Relaxed structures from a DFT study of interstitial H near the interface of amorphous ZrO2 on amorphous Al2O3

They can include metastable forms and reference structures, such as a clean host or a free molecule. Learned potentials proposed many of the starting structures, and made any amorphous part.

A periodic cell (Al52HO158Zr40, charge +1), relaxed in HSE06:
251
Lattice="11 0 0 0 11 0 0 0 23.5601" pbc="T T T"
O 0.709 4.502 0.104
Zr 0.019 6.524 0.192
Zr 1.122 9.473 0.322
O 2.31 0.147 0.495
Zr 4.607 2.237 0.454
O 9.594 3.061 0.502
O 3.878 5.354 0.5
O 6.958 7.166 0.513
Zr 8.08 1.79 0.787
O 9.85 8.106 1.026
Zr 7.927 8.824 1.01
Zr 4.408 10.002 1.019
O 4.314 7.721 1.446
O 8.461 10.907 1.363
O 1.332 7.637 1.473
O 0.829 1.9 1.625
O 7.44 4.938 1.585
O 6.212 9.73 1.752
Zr 5.404 5.737 1.935
O 4.316 1.023 2.006
O 4.986 3.631 2.072
Zr 10.953 3.748 2.123
O 10.191 5.709 2.086
O 0.551 9.948 2.233
O 6.937 1.623 2.613
O 3.137 9.805 2.59
Zr 1.996 0.581 2.743
Zr 10.637 8.141 2.932
O 1.631 4.253 2.952
O 8.478 8.949 3.08
Zr 2.978 7.86 3.214
Zr 7.397 10.743 3.296
Zr 8.358 5.343 3.362
O 3.936 6.086 3.383
O 6.721 6.682 3.356
Zr 5.144 2.358 3.645
O 9.512 3.544 3.59
O 1.252 6.961 3.952
O 3.235 1.627 4.099
O 7.006 3.949 4.207
O 8.936 0.611 4.308
O 9.477 6.959 4.317
O 0.945 0.702 4.458
Zr 2.64 4.846 4.491
O 6.16 9.672 4.516
O 4.435 3.944 4.788
O 0.033 9.011 4.808
Zr 7.527 7.943 4.886
Zr 8.358 2.462 5.027
O 3.497 8.475 5.012
O 6.375 1.666 5.278
O 1.693 3.372 5.598
Zr 10.376 10.775 5.566
O 7.579 6.017 5.732
Zr 0.258 7.152 5.773
O 8.636 9.417 5.793
Zr 2.288 1.389 5.963
Zr 6.032 4.591 6.004
Zr 4.785 9.474 6.131
O 1.927 5.896 6.173
O 4.13 0.424 6.293
O 10.026 1.895 6.267
O 10.357 5.468 6.475
O 6.439 8.279 6.623
O 7.851 3.557 6.665
O 4.524 6.191 6.717
O 1.277 10.839 6.776
H 5.255 6.76 7.028
O 4.938 3.283 7.243
Zr 0.79 4.134 7.261
O 1.059 8.057 7.418
Zr 5.752 1.368 7.476
O 7.782 0.773 7.613
Zr 8.568 5.387 7.601
O 9.933 10.458 7.622
Zr 7.859 9.529 7.677
O 1.67 2.341 7.894
Zr 2.828 6.968 7.893
O 3.732 8.781 7.946
O 5.836 10.314 7.941
O 6.545 5.244 8.015
O 8.912 7.517 7.962
Zr 9.522 1.597 8.248
O 10.064 3.73 8.388
Zr 0.735 9.896 8.485
O 1.582 5.416 8.582
O 4.011 0.983 8.908
Zr 5.179 4.214 9.061
O 6.193 2.385 9.259
O 0.041 0.762 9.504
O 4.184 6.031 9.497
O 8.674 5.567 9.624
O 8.456 9.492 9.642
Zr 4.332 10.043 9.554
Zr 2.291 1.777 9.797
O 3.273 3.639 9.792
O 2.207 10.425 9.831
Zr 9.434 7.501 9.993
O 0.091 8.706 10.048
O 8.992 2.193 10.121
O 2.342 7.394 10.111
O 5.82 8.518 10.157
Zr 2.207 5.308 10.515
Zr 9.658 4.071 10.639
O 0.875 3.737 10.663
O 5.794 10.959 10.75
O 5.648 4.047 11.097
O 10.656 6.093 11.122
Zr 4.565 7.274 11.104
Zr 5.63 1.902 11.151
Zr 7.287 9.687 11.256
O 3.67 9.071 11.443
Zr 10.205 0.87 11.463
O 3.711 1.624 11.465
O 8.42 7.894 11.644
Zr 1.569 8.948 11.56
O 1.308 1.447 11.754
O 8.227 0.398 11.962
O 8.299 4.47 12.168
O 3.255 5.988 12.192
O 6.204 6.563 12.226
O 10.212 2.738 12.268
Al 6.581 4.829 12.304
O 10.988 10.122 12.283
Al 0.912 3.18 12.384
Al 2.749 1.227 12.927
Al 10.798 6.289 12.884
O 6.48 2.132 12.965
O 1.162 7.477 12.999
O 0.718 4.798 13.224
Al 7.56 7.373 13.164
O 6.959 9.124 13.212
O 2.133 10.477 13.41
Al 8.131 1.366 13.543
O 2.239 2.905 13.557
O 9.131 6.342 13.711
O 4.265 0.651 13.828
Al 2.77 6.614 13.822
O 9.843 0.758 13.851
O 6.651 4.637 14.064
Al 0.338 10.687 14.062
Al 8.44 4.576 14.16
O 3.573 8.206 14.16
Al 5.633 1.543 14.423
Al 3.597 10.03 14.448
O 8.675 2.841 14.466
O 7.043 0.487 14.742
O 4.4 5.873 14.651
Al 1.536 4.096 14.852
O 6.786 7.323 14.926
Al 6.861 9.719 14.875
O 0.868 1.205 15.079
Al 10.243 2.132 15.095
Al 4.923 7.542 15.194
Al 5.418 4.626 15.311
O 1.962 5.844 15.261
O 10.824 9.651 15.401
O 10.841 3.848 15.501
O 5.191 9.51 15.463
O 5.229 2.824 15.58
O 8.235 9.183 15.844
O 8.44 5.221 15.982
O 3.078 10.816 15.966
Al 8.218 7.312 16.089
Al 2.188 1.346 16.23
O 2.388 3.196 16.178
O 9.988 7.091 16.395
O 9.644 1.23 16.498
Al 9.332 10.431 16.545
Al 10.243 5.196 16.628
Al 0.057 8.467 16.692
O 4.325 7.349 16.85
Al 2.25 6.258 17.003
O 5.846 4.894 17.064
Al 4.342 10.314 17.191
Al 5.501 2.413 17.349
O 1.625 7.929 17.354
O 5.306 0.735 17.503
Al 7.632 4.683 17.519
O 7.244 2.866 17.556
O 0.703 5.526 17.571
Al 8.513 1.673 17.741
O 7.364 7.14 17.671
O 10.353 9.707 17.821
O 8.021 10.996 17.797
O 2.443 1.546 17.941
Al 2.507 3.388 17.97
Al 5.621 7.616 17.987
O 9.562 4.382 18.121
O 3.163 5.18 18.084
O 5.525 9.337 18.194
O 2.967 10.075 18.409
O 4.37 3.162 18.573
Al 4.869 4.976 18.617
Al 2.115 8.666 18.891
Al 6.862 10.264 18.857
O 1.134 3.558 19.143
Al 0.116 5.062 19.244
O 9.129 2.045 19.321
O 7.598 5.124 19.271
O 5.299 6.574 19.34
Al 2.643 0.515 19.445
Al 8.022 6.967 19.44
Al 10.662 10.374 19.432
O 7.656 8.865 19.647
O 0.821 0.63 19.748
O 9.747 6.846 19.676
Al 8.782 3.822 19.769
O 0.658 8.983 19.861
O 3.01 7.916 20.192
O 6.666 0.417 20.269
O 1.092 6.215 20.265
Al 0.944 2.309 20.377
O 5.296 4.418 20.426
O 2.701 2.008 20.472
Al 3.925 3.221 20.586
Al 10.997 7.555 20.64
O 9.415 10.771 20.588
Al 8.235 1.261 20.696
O 10.218 4.214 20.742
O 3.704 10.649 20.77
O 7.785 3.006 21.023
Al 2.675 6.308 21.041
Al 5.762 6.054 21.104
O 7.264 6.992 21.142
Al 7.212 8.726 21.338
Al 5.24 0.299 21.44
O 2.951 4.537 21.379
Al 3.944 8.91 21.35
O 5.013 2.222 21.602
O 5.632 9.382 21.672
Al 6.338 3.438 21.816
O 4.376 6.936 21.883
O 0.412 2.393 22.092
Al 9.458 10.615 22.339
O 0.09 8.058 22.354
O 8.411 1.012 22.485
Al 10.32 3.844 22.538
O 6.426 5.048 22.509
O 8.325 9.279 22.59
O 2.029 6.395 22.783
O 9.393 5.489 22.949
Al 2.499 4.548 23.147
O 3.152 8.883 23.054
O 0.013 10.917 23.056
O 5.077 0.357 23.231
Al 1.254 1.53 23.457
O 6.53 2.708 23.509
O 2.747 2.777 23.464
Al 7.722 5.668 23.511
Al 3.554 7.072 23.509

A periodic cell (Al52HO158Zr40, charge +1), relaxed in HSE06:
251
Lattice="11 0 0 0 11 0 0 0 23.5601" pbc="T T T"
O 0.708 4.502 0.112
Zr 10.994 6.515 0.207
Zr 1.135 9.476 0.287
Zr 4.619 2.235 0.44
O 2.32 0.147 0.482
O 9.602 3.048 0.519
O 3.862 5.365 0.5
O 6.913 7.178 0.517
Zr 8.087 1.772 0.787
Zr 4.4 10.007 1.027
O 9.772 8.044 1.067
Zr 7.887 8.845 1.053
O 4.29 7.733 1.44
O 8.443 10.894 1.392
O 1.303 7.659 1.451
O 0.856 1.909 1.622
O 7.427 4.949 1.57
O 6.175 9.746 1.831
Zr 5.396 5.74 1.911
O 4.293 1.025 1.994
O 4.987 3.629 2.045
O 10.18 5.655 2.076
Zr 10.973 3.744 2.155
O 0.54 9.969 2.207
O 6.91 1.613 2.566
O 3.13 9.805 2.609
Zr 2 0.587 2.742
Zr 10.643 8.207 2.922
O 1.63 4.282 3.009
O 8.441 8.986 3.121
Zr 2.964 7.859 3.212
Zr 8.355 5.317 3.336
O 3.941 6.092 3.382
O 6.715 6.683 3.352
Zr 7.359 10.782 3.38
Zr 5.154 2.342 3.615
O 9.504 3.541 3.609
O 1.206 7.067 3.923
O 3.241 1.591 4.101
O 6.982 3.948 4.218
O 8.951 0.641 4.288
O 9.457 6.968 4.283
O 0.93 0.726 4.451
Zr 2.694 4.846 4.539
O 6.156 9.587 4.613
O 4.434 3.866 4.755
Zr 7.559 7.917 4.843
O 10.97 9.053 4.814
O 3.448 8.45 5.049
Zr 8.33 2.489 5.055
O 6.433 1.514 5.172
O 1.708 3.373 5.617
Zr 10.365 10.815 5.564
O 7.587 6.029 5.722
Zr 0.2 7.181 5.765
O 8.576 9.435 5.818
Zr 2.277 1.403 5.956
Zr 5.918 4.723 5.995
O 1.785 5.884 6.092
Zr 4.713 9.508 6.129
O 4.117 0.427 6.296
O 10.017 1.919 6.275
O 10.302 5.496 6.506
O 4.324 5.972 6.528
O 7.801 3.566 6.696
O 6.408 8.152 6.705
O 1.272 10.86 6.77
O 4.992 3.275 7.215
H 6.242 7.351 7.228
Zr 0.776 4.166 7.25
O 1.086 8.061 7.364
Zr 5.787 1.381 7.494
Zr 8.534 5.348 7.602
O 9.949 10.454 7.621
O 7.811 0.797 7.658
Zr 2.956 6.873 7.675
Zr 7.921 9.582 7.727
O 1.648 2.357 7.904
O 3.771 8.744 7.917
O 5.872 10.3 7.881
O 6.474 5.379 7.982
O 8.863 7.553 7.992
Zr 9.575 1.61 8.271
O 10.069 3.739 8.397
O 1.652 5.449 8.523
Zr 0.769 9.848 8.463
O 4.051 0.987 8.89
Zr 5.171 4.238 9.039
O 6.212 2.42 9.246
O 0.06 0.75 9.512
O 4.163 6.072 9.453
Zr 4.355 10.037 9.535
O 8.657 5.56 9.617
O 8.498 9.543 9.679
Zr 2.302 1.775 9.779
O 3.296 3.644 9.754
O 2.238 10.421 9.783
Zr 9.435 7.503 10.002
O 0.105 8.695 10.036
O 9.003 2.195 10.125
O 5.826 8.52 10.144
O 2.343 7.405 10.291
Zr 2.224 5.338 10.487
Zr 9.659 4.079 10.65
O 0.893 3.764 10.655
O 5.825 10.979 10.697
Zr 5.64 1.92 11.136
O 5.657 4.065 11.071
O 10.637 6.095 11.129
Zr 4.529 7.299 11.106
Zr 7.287 9.697 11.269
O 3.706 9.13 11.441
Zr 10.214 0.863 11.463
O 3.725 1.629 11.455
O 8.409 7.897 11.642
Zr 1.591 8.943 11.577
O 1.323 1.45 11.734
O 8.226 0.407 11.967
O 8.291 4.472 12.165
O 3.291 5.926 12.201
O 6.19 6.578 12.226
O 10.228 2.739 12.259
Al 6.572 4.847 12.296
O 10.982 10.119 12.285
Al 0.927 3.189 12.371
Al 2.756 1.226 12.916
Al 10.804 6.289 12.892
O 6.473 2.135 12.957
O 1.173 7.468 13.016
O 0.712 4.793 13.233
Al 7.551 7.375 13.165
O 6.96 9.131 13.218
O 2.131 10.477 13.407
Al 8.13 1.37 13.542
O 2.239 2.897 13.556
O 9.128 6.343 13.711
O 4.264 0.648 13.825
Al 2.785 6.589 13.817
O 9.843 0.762 13.85
O 6.647 4.641 14.057
O 3.586 8.197 14.136
Al 0.334 10.685 14.063
Al 8.435 4.579 14.154
Al 5.629 1.545 14.418
Al 3.597 10.026 14.442
O 8.676 2.845 14.459
O 7.04 0.493 14.741
O 4.402 5.872 14.664
Al 1.533 4.086 14.853
O 6.787 7.322 14.927
Al 6.859 9.726 14.881
O 0.863 1.2 15.086
Al 10.241 2.13 15.096
Al 4.925 7.542 15.194
Al 5.422 4.626 15.311
O 1.966 5.832 15.262
O 10.818 9.649 15.401
O 10.841 3.841 15.51
O 5.188 9.508 15.463
O 5.232 2.827 15.576
O 8.231 9.183 15.85
O 8.437 5.216 15.984
O 3.072 10.805 15.963
Al 8.216 7.309 16.092
Al 2.187 1.338 16.231
O 2.39 3.188 16.178
O 9.985 7.088 16.395
O 9.632 1.226 16.497
Al 9.332 10.427 16.548
Al 10.24 5.19 16.63
Al 0.056 8.463 16.689
O 4.328 7.356 16.851
Al 2.244 6.25 17.001
O 5.847 4.89 17.067
Al 4.341 10.309 17.189
Al 5.498 2.413 17.345
O 1.622 7.924 17.351
O 5.296 0.736 17.485
Al 7.632 4.677 17.523
O 7.242 2.86 17.561
O 0.698 5.524 17.575
Al 8.507 1.664 17.747
O 7.365 7.138 17.677
O 10.356 9.703 17.823
O 8.023 10.985 17.809
O 2.436 1.54 17.943
Al 2.506 3.382 17.969
Al 5.622 7.617 17.99
O 9.56 4.377 18.126
O 3.161 5.179 18.084
O 5.528 9.338 18.199
O 2.964 10.07 18.41
O 4.365 3.159 18.572
Al 4.866 4.973 18.616
Al 2.109 8.661 18.887
Al 6.871 10.248 18.873
O 1.134 3.555 19.145
Al 0.113 5.058 19.248
O 9.132 2.035 19.325
O 7.598 5.117 19.276
O 5.303 6.571 19.343
Al 2.64 0.512 19.445
Al 8.015 6.957 19.45
Al 10.661 10.368 19.436
O 9.739 6.842 19.687
O 7.65 8.847 19.667
O 0.818 0.626 19.754
Al 8.784 3.814 19.773
O 0.657 8.977 19.868
O 3.009 7.91 20.184
O 6.667 0.411 20.273
O 1.083 6.215 20.268
Al 0.941 2.308 20.38
O 5.295 4.411 20.423
O 2.698 2.005 20.474
Al 3.922 3.217 20.587
Al 10.988 7.553 20.65
O 9.408 10.751 20.59
Al 8.237 1.252 20.701
O 10.219 4.204 20.749
O 3.705 10.647 20.77
O 7.786 2.998 21.024
Al 2.668 6.307 21.038
Al 5.751 6.048 21.106
O 7.264 6.974 21.164
Al 3.943 8.906 21.341
Al 5.243 0.29 21.442
O 2.949 4.538 21.376
Al 7.209 8.709 21.362
O 5.009 2.217 21.607
O 5.628 9.373 21.67
Al 6.34 3.433 21.817
O 4.367 6.935 21.88
O 0.417 2.392 22.097
Al 9.453 10.593 22.341
O 0.063 8.064 22.369
O 8.416 0.997 22.486
O 6.402 5.043 22.517
Al 10.315 3.835 22.553
O 8.307 9.274 22.621
O 2.015 6.399 22.777
O 9.377 5.483 22.947
O 3.144 8.886 23.041
O 0.009 10.91 23.05
Al 2.492 4.552 23.143
O 5.097 0.344 23.236
Al 1.274 1.543 23.455
O 6.542 2.7 23.5
O 2.757 2.783 23.455
Al 7.703 5.694 23.495
Al 3.539 7.078 23.501

A periodic cell (Al52HO158Zr40, net moment 1 μB), relaxed in HSE06:
251
Lattice="11 0 0 0 11 0 0 0 23.5601" pbc="T T T"
O 0.714 4.501 0.101
Zr 0.017 6.532 0.189
Zr 1.113 9.473 0.315
O 2.325 0.144 0.488
Zr 4.608 2.22 0.451
O 9.594 3.066 0.495
O 3.857 5.358 0.507
O 7.041 7.215 0.483
Zr 8.086 1.794 0.796
O 9.953 8.154 1.042
Zr 4.426 9.989 1.049
Zr 8.007 8.842 1.055
O 1.412 7.613 1.446
O 8.5 10.929 1.37
O 4.327 7.715 1.459
O 0.827 1.899 1.605
O 7.436 4.957 1.586
O 6.243 9.753 1.74
O 4.322 1.021 2.005
Zr 5.372 5.717 1.962
O 4.983 3.622 2.056
Zr 10.959 3.743 2.125
O 10.206 5.699 2.071
O 0.589 9.998 2.182
O 6.944 1.64 2.603
O 3.176 9.822 2.649
Zr 1.999 0.573 2.729
O 1.639 4.202 2.965
Zr 10.835 8.108 2.967
O 8.449 8.982 3.111
Zr 2.946 7.867 3.222
Zr 7.396 10.762 3.319
Zr 8.367 5.361 3.359
O 3.92 6.04 3.384
O 6.709 6.683 3.366
Zr 5.138 2.359 3.647
O 9.508 3.555 3.593
O 1.269 6.794 4.021
O 3.249 1.591 4.108
O 7.003 3.969 4.221
O 8.946 0.636 4.321
O 9.483 6.96 4.323
O 0.943 0.708 4.455
Zr 2.602 4.876 4.508
O 6.149 9.694 4.52
O 4.42 3.912 4.766
Zr 7.547 7.963 4.87
O 0.102 9.001 4.856
Zr 8.353 2.485 5.043
O 3.593 8.323 5.088
O 6.389 1.64 5.261
O 1.691 3.364 5.611
Zr 10.393 10.769 5.555
O 7.576 6.035 5.737
H 4.261 6.808 5.771
Zr 0.205 7.105 5.775
O 8.666 9.434 5.786
Zr 2.294 1.395 5.951
Zr 5.983 4.657 5.986
Zr 4.821 9.471 6.165
O 4.142 0.422 6.311
O 10.035 1.921 6.284
O 1.84 5.85 6.252
O 10.295 5.415 6.484
O 4.388 6.138 6.473
O 6.492 8.338 6.618
O 7.816 3.561 6.684
O 1.294 10.844 6.784
O 4.925 3.292 7.232
Zr 0.767 4.129 7.266
O 1.053 8.042 7.437
Zr 5.76 1.38 7.454
O 7.788 0.773 7.6
Zr 8.516 5.387 7.598
O 9.948 10.462 7.625
Zr 7.877 9.539 7.665
O 1.663 2.343 7.911
Zr 2.8 6.957 7.89
O 6.473 5.276 7.994
O 8.925 7.517 7.962
O 3.72 8.776 7.963
O 5.837 10.329 7.963
Zr 9.529 1.593 8.249
O 10.049 3.719 8.426
Zr 0.744 9.879 8.47
O 1.536 5.419 8.619
O 4.008 0.992 8.927
Zr 5.174 4.198 9.054
O 6.194 2.379 9.253
O 4.157 6.019 9.44
O 0.046 0.759 9.514
O 8.639 5.564 9.627
O 8.458 9.49 9.645
Zr 4.328 10.049 9.55
Zr 2.274 1.768 9.797
O 3.267 3.634 9.802
O 2.203 10.418 9.837
Zr 9.43 7.494 9.986
O 8.979 2.171 10.129
O 2.346 7.386 10.13
O 0.091 8.699 10.052
O 5.817 8.517 10.158
Zr 2.196 5.288 10.517
Zr 9.647 4.06 10.624
O 0.866 3.72 10.67
O 5.784 10.953 10.771
Zr 5.614 1.898 11.143
O 5.64 4.046 11.092
O 10.645 6.079 11.117
Zr 4.546 7.267 11.064
Zr 7.283 9.678 11.251
O 3.669 9.062 11.444
Zr 10.198 0.861 11.458
O 3.699 1.623 11.479
O 8.414 7.887 11.642
Zr 1.566 8.944 11.554
O 1.293 1.437 11.769
O 8.225 0.385 11.969
O 8.288 4.466 12.165
O 3.263 5.984 12.191
O 6.19 6.565 12.214
O 10.195 2.731 12.267
Al 6.573 4.835 12.292
O 10.978 10.111 12.288
Al 0.895 3.17 12.388
Al 2.738 1.224 12.934
Al 10.791 6.283 12.876
O 6.468 2.123 12.959
O 1.158 7.466 12.995
O 0.708 4.792 13.223
Al 7.548 7.369 13.157
O 6.957 9.12 13.213
O 2.126 10.473 13.408
Al 8.123 1.364 13.536
O 2.228 2.903 13.56
O 9.126 6.338 13.707
O 4.247 0.656 13.85
Al 2.77 6.613 13.816
O 9.834 0.754 13.858
O 6.647 4.647 14.054
Al 8.434 4.573 14.142
Al 0.331 10.681 14.058
O 3.559 8.206 14.172
Al 5.626 1.544 14.426
Al 3.582 10.026 14.45
O 8.666 2.84 14.465
O 7.038 0.489 14.741
O 4.396 5.884 14.658
Al 1.531 4.088 14.851
O 6.782 7.32 14.926
Al 6.858 9.723 14.871
O 0.862 1.199 15.082
Al 10.234 2.126 15.094
Al 4.919 7.551 15.199
Al 5.421 4.641 15.304
O 1.959 5.836 15.256
O 10.82 9.647 15.4
O 10.836 3.841 15.498
O 5.189 9.511 15.46
O 5.225 2.848 15.56
O 8.232 9.183 15.84
O 8.434 5.221 15.976
O 3.05 10.786 15.971
Al 8.214 7.31 16.087
Al 2.185 1.332 16.233
O 2.383 3.186 16.179
O 9.985 7.09 16.392
O 9.634 1.226 16.499
Al 9.329 10.427 16.541
Al 10.234 5.19 16.62
Al 0.056 8.465 16.692
O 4.339 7.37 16.859
Al 2.234 6.247 16.999
O 5.849 4.897 17.062
Al 4.348 10.308 17.18
Al 5.49 2.429 17.325
O 5.273 0.757 17.418
O 1.624 7.922 17.352
O 7.236 2.859 17.541
Al 7.635 4.669 17.511
O 0.693 5.517 17.564
Al 8.499 1.664 17.741
O 7.37 7.154 17.676
O 10.351 9.707 17.819
O 8.017 10.985 17.801
O 2.443 1.537 17.942
Al 2.51 3.38 17.969
Al 5.63 7.63 17.998
O 9.555 4.369 18.108
O 3.165 5.18 18.071
O 5.55 9.357 18.202
O 2.982 10.065 18.411
O 4.371 3.167 18.567
Al 4.87 4.982 18.617
Al 2.126 8.657 18.89
Al 6.905 10.231 18.896
O 1.134 3.554 19.137
Al 0.113 5.061 19.241
O 9.119 2.047 19.315
O 7.598 5.118 19.258
O 5.303 6.58 19.344
Al 2.654 0.506 19.447
Al 8.029 6.953 19.443
Al 10.669 10.372 19.432
O 0.831 0.624 19.748
O 9.759 6.819 19.656
O 7.69 8.844 19.68
Al 8.781 3.822 19.766
O 0.66 8.975 19.845
O 1.108 6.213 20.24
O 3.019 7.916 20.195
O 6.673 0.418 20.263
Al 0.955 2.307 20.375
O 5.3 4.421 20.425
O 2.711 2.006 20.463
Al 3.934 3.219 20.588
Al 0.003 7.542 20.624
O 9.416 10.78 20.575
Al 8.234 1.268 20.699
O 10.217 4.217 20.734
O 3.712 10.643 20.773
O 7.784 3.014 21.02
Al 2.68 6.308 21.044
Al 5.756 6.053 21.118
O 7.274 6.968 21.144
Al 5.25 0.287 21.444
O 2.956 4.534 21.372
Al 7.236 8.698 21.381
Al 3.955 8.901 21.365
O 5.023 2.215 21.593
O 5.65 9.371 21.65
Al 6.342 3.438 21.83
O 4.374 6.935 21.896
O 0.42 2.402 22.081
O 0.079 8.043 22.326
Al 9.469 10.629 22.331
O 8.416 1.019 22.479
Al 10.326 3.849 22.54
O 6.418 5.051 22.524
O 8.357 9.287 22.6
O 2.022 6.391 22.764
O 9.396 5.489 22.94
O 0.036 10.934 23.014
Al 2.497 4.544 23.144
O 3.164 8.881 23.06
O 5.08 0.34 23.23
Al 1.257 1.518 23.447
O 2.755 2.772 23.448
O 6.529 2.7 23.506
Al 7.726 5.682 23.515
Al 3.527 7.079 23.533
